Relaxed structures: I222 Ag2BaSnS4(010) on P63/mmc BaAgP(0001)

2 cells of Ag2BaSnS4(010) on 6 of BaAgP(0001), with [001] along [1-100]; the film is strained by −1.8% and −4.0% in the plane and +3.4% along its normal. The learned potential PET-MAD placed the film on the substrate, for up to three pairs of terminations. DFT then relaxed up to 6 Å on each side of the interface, with the rest of the substrate held and the rest of the film rigid, and the same atoms of each slab alone.

The interface (58 Ag, 44 Ba, 30 P, 56 S and 14 Sn atoms), relaxed in r2SCAN+rVV10:
202
Lattice="0 7.7661 0 -13.4512 0 0 0 0 64" pbc="T T F"
Ba -8.97 0.079 7.414
Ba -4.486 0.079 7.414
Ba -0.002 0.079 7.414
Ag -8.97 5.013 9.057
Ag -4.486 5.013 9.057
Ag -0.002 5.013 9.057
P -11.21 6.474 9.108
P -6.726 6.474 9.108
P -2.243 6.474 9.108
Ag -11.209 1.42 9.316
Ag -6.725 1.42 9.316
Ag -2.241 1.42 9.316
P -8.968 2.541 9.457
P -4.484 2.541 9.457
P -0.001 2.541 9.457
Ba -11.211 3.928 11.449
Ba -6.728 3.928 11.449
Ba -2.244 3.928 11.449
Ba -8.97 7.725 11.477
Ba -4.487 7.725 11.477
Ba -0.003 7.725 11.477
P -11.209 1.294 13.682
P -6.726 1.294 13.682
P -2.242 1.294 13.682
Ag -8.967 2.589 13.682
Ag -4.484 2.589 13.682
Ag 0 2.589 13.682
P -8.967 5.177 13.682
P -4.484 5.177 13.682
P 0 5.177 13.682
Ag -11.209 6.472 13.682
Ag -6.726 6.472 13.682
Ag -2.242 6.472 13.682
Ba -8.967 0 15.898
Ba -4.484 0 15.898
Ba 0 0 15.898
Ba -11.209 3.883 15.898
Ba -6.726 3.883 15.898
Ba -2.242 3.883 15.898
Ag -11.209 1.294 18.114
Ag -6.726 1.294 18.114
Ag -2.242 1.294 18.114
P -8.967 2.589 18.114
P -4.484 2.589 18.114
P 0 2.589 18.114
Ag -8.967 5.177 18.114
Ag -4.484 5.177 18.114
Ag 0 5.177 18.114
P -11.209 6.472 18.114
P -6.726 6.472 18.114
P -2.242 6.472 18.114
Ba -8.967 0 20.33
Ba -4.484 0 20.33
Ba 0 0 20.33
Ba -11.209 3.883 20.33
Ba -6.726 3.883 20.33
Ba -2.242 3.883 20.33
P -11.209 1.294 22.547
P -6.726 1.294 22.547
P -2.242 1.294 22.547
Ag -8.967 2.589 22.547
Ag -4.484 2.589 22.547
Ag 0 2.589 22.547
P -8.967 5.177 22.547
P -4.484 5.177 22.547
P 0 5.177 22.547
Ag -11.209 6.472 22.547
Ag -6.726 6.472 22.547
Ag -2.242 6.472 22.547
Ba -11.226 3.833 24.836
Ba -6.749 3.836 24.794
Ba -2.243 3.821 24.784
Ba -13.442 7.752 24.843
Ba -4.508 7.756 24.807
Ba -8.98 0.02 24.879
P -2.264 6.357 26.847
P -4.525 2.574 26.879
P -11.25 6.41 26.9
P -6.719 6.399 26.867
Ag -4.471 5.167 27.035
Ag -2.253 1.059 27.069
P -0.018 2.562 27.076
Ag -0.08 5.135 27.101
Ag -8.963 5.196 27.059
Ag -6.72 1.125 27.218
P -8.994 2.579 27.2
Ag -11.241 1.156 27.281
Ba -6.657 3.829 29.158
Ba -11.213 4.059 29.213
Ba -2.491 3.311 29.253
S -4.954 1.578 30.751
S -9.059 5.622 31.144
S -13.379 2.738 31.333
S -2.445 5.678 31.378
Ba -7.381 0.299 32.48
Sn -7.708 3.906 32.494
Ag -4.222 2.47 32.785
Ag -11.428 2.664 32.828
Sn -1.091 4.286 32.814
Ag -4.426 5.467 32.766
Ag -10.861 5.623 32.755
Ba -1.284 0.367 32.988
S -9.349 2.785 34.031
S -6.465 5.462 34.027
S -12.967 5.648 33.987
S -2.43 3.017 34.351
S -5.879 1.654 35.009
S -9.772 6.7 35.01
S -12.618 1.605 35.067
S -3.122 6.669 35.08
Ag -8.011 1.743 36.227
Ag -7.762 6.52 36.342
Sn -11.187 0.241 36.442
Ba -11.171 4.15 36.431
Sn -4.523 0.292 36.456
Ba -4.58 4.173 36.471
Ag -1.168 6.564 36.521
Ag -1.093 1.782 36.551
S -9.851 1.623 37.871
S -3.125 1.623 37.871
S -12.608 6.694 37.874
S -5.883 6.694 37.874
S -13.214 2.809 38.715
S -6.489 2.809 38.715
S -9.245 5.498 38.713
S -2.52 5.498 38.713
Ba -7.869 0.273 40.141
Ba -1.143 0.273 40.141
Ag -11.232 2.674 40.145
Ag -4.506 2.674 40.145
Sn -7.866 4.155 40.144
Sn -1.14 4.155 40.144
Ag -11.226 5.637 40.144
Ag -4.501 5.637 40.144
S -9.245 2.811 41.571
S -2.52 2.811 41.571
S -13.214 5.506 41.568
S -6.488 5.506 41.568
S -12.608 1.615 42.41
S -5.883 1.615 42.41
S -9.852 6.692 42.413
S -3.126 6.692 42.413
Sn -11.229 0.272 43.841
Sn -4.503 0.272 43.841
Ag -7.863 1.754 43.841
Ag -1.138 1.754 43.841
Ba -11.232 4.156 43.838
Ba -4.506 4.156 43.838
Ag -7.869 6.557 43.842
Ag -1.143 6.557 43.842
S -9.851 1.623 45.265
S -3.125 1.623 45.265
S -12.608 6.694 45.268
S -5.883 6.694 45.268
S -13.214 2.809 46.109
S -6.489 2.809 46.109
S -9.245 5.498 46.107
S -2.52 5.498 46.107
Ba -7.869 0.273 47.535
Ba -1.143 0.273 47.535
Ag -11.232 2.674 47.538
Ag -4.506 2.674 47.538
Sn -7.866 4.155 47.538
Sn -1.14 4.155 47.538
Ag -11.226 5.637 47.538
Ag -4.501 5.637 47.538
S -9.245 2.811 48.965
S -2.52 2.811 48.965
S -13.214 5.506 48.962
S -6.488 5.506 48.962
S -12.608 1.615 49.804
S -5.883 1.615 49.804
S -9.852 6.692 49.806
S -3.126 6.692 49.806
Sn -11.228 0.272 51.232
Sn -4.503 0.272 51.232
Ag -7.831 1.764 51.255
Ag -1.105 1.764 51.255
Ba -11.233 4.157 51.264
Ba -4.507 4.157 51.264
Ag -7.898 6.539 51.253
Ag -1.172 6.539 51.253
S -9.832 1.634 52.627
S -3.107 1.634 52.627
S -12.627 6.685 52.632
S -5.901 6.685 52.632
S -13.145 2.846 53.657
S -6.42 2.846 53.657
S -9.316 5.465 53.656
S -2.59 5.465 53.656
Ba -7.872 0.274 54.825
Ba -1.146 0.274 54.825
Ag -11.097 2.71 54.949
Ag -4.372 2.71 54.949
Ag -11.353 5.601 54.957
Ag -4.627 5.601 54.957
Sn -7.865 4.157 55.122
Sn -1.139 4.157 55.122
S -9.19 2.656 56.426
S -2.465 2.656 56.426
S -13.268 5.663 56.421
S -6.542 5.663 56.421

The strained slab of I222 Ag2BaSnS4(010) alone (28 Ag, 14 Ba, 56 S and 14 Sn atoms), relaxed in r2SCAN+rVV10:
112
Lattice="0 7.7661 0 -13.4512 0 0 0 0 38.4" pbc="T T F"
S -13.226 2.443 6.605
S -6.5 2.443 6.605
S -9.131 5.46 6.606
S -2.405 5.461 6.606
Sn -7.815 3.952 7.905
Sn -1.089 3.952 7.905
Ag -11.321 2.51 8.085
Ag -4.596 2.51 8.085
Ag -11.033 5.394 8.089
Ag -4.307 5.394 8.09
Ba -7.816 0.069 8.215
Ba -1.09 0.069 8.216
S -9.273 2.643 9.367
S -2.547 2.643 9.367
S -13.084 5.262 9.368
S -6.359 5.262 9.368
S -12.575 1.425 10.413
S -5.85 1.425 10.412
S -9.782 6.479 10.414
S -3.056 6.48 10.414
Sn -11.179 0.069 11.814
Sn -4.454 0.07 11.814
Ag -7.845 1.568 11.789
Ag -1.117 1.566 11.793
Ba -11.18 3.952 11.785
Ba -4.454 3.952 11.785
Ag -7.785 6.334 11.789
Ag -1.064 6.336 11.796
S -9.8 1.418 13.229
S -3.074 1.418 13.229
S -12.558 6.489 13.232
S -5.832 6.489 13.232
S -13.164 2.605 14.074
S -6.438 2.605 14.074
S -9.194 5.293 14.071
S -2.469 5.293 14.071
Ba -7.818 0.068 15.499
Ba -1.093 0.068 15.499
Ag -11.181 2.47 15.503
Ag -4.455 2.47 15.503
Sn -7.815 3.951 15.502
Sn -1.089 3.951 15.502
Ag -11.175 5.432 15.502
Ag -4.45 5.432 15.502
S -9.195 2.606 16.929
S -2.469 2.606 16.929
S -13.163 5.301 16.926
S -6.437 5.301 16.926
S -12.557 1.41 17.768
S -5.832 1.41 17.768
S -9.801 6.488 17.77
S -3.075 6.488 17.77
Sn -11.178 0.068 19.199
Sn -4.452 0.068 19.199
Ag -7.813 1.549 19.199
Ag -1.087 1.549 19.199
Ba -11.181 3.951 19.196
Ba -4.455 3.951 19.196
Ag -7.818 6.353 19.2
Ag -1.092 6.353 19.2
S -9.8 1.418 20.623
S -3.074 1.418 20.623
S -12.558 6.489 20.626
S -5.832 6.489 20.626
S -13.164 2.605 21.467
S -6.438 2.605 21.467
S -9.194 5.293 21.465
S -2.469 5.293 21.465
Ba -7.818 0.068 22.893
Ba -1.093 0.068 22.893
Ag -11.181 2.47 22.896
Ag -4.455 2.47 22.896
Sn -7.815 3.951 22.896
Sn -1.089 3.951 22.896
Ag -11.175 5.432 22.896
Ag -4.45 5.432 22.896
S -9.195 2.606 24.323
S -2.469 2.606 24.323
S -13.163 5.301 24.32
S -6.437 5.301 24.32
S -12.557 1.41 25.162
S -5.832 1.41 25.162
S -9.801 6.488 25.164
S -3.075 6.488 25.164
Sn -11.178 0.067 26.59
Sn -4.452 0.067 26.59
Ag -7.78 1.559 26.613
Ag -1.054 1.559 26.613
Ba -11.182 3.952 26.622
Ba -4.456 3.952 26.622
Ag -7.847 6.335 26.611
Ag -1.122 6.335 26.611
S -9.781 1.429 27.985
S -3.056 1.429 27.985
S -12.576 6.48 27.99
S -5.851 6.48 27.99
S -13.094 2.641 29.015
S -6.369 2.641 29.015
S -9.265 5.26 29.014
S -2.539 5.26 29.014
Ba -7.821 0.069 30.183
Ba -1.095 0.069 30.183
Ag -11.046 2.506 30.306
Ag -4.321 2.506 30.306
Ag -11.302 5.396 30.315
Ag -4.576 5.396 30.315
Sn -7.814 3.953 30.48
Sn -1.088 3.953 30.48
S -9.139 2.451 31.784
S -2.414 2.451 31.784
S -13.217 5.458 31.779
S -6.491 5.458 31.779
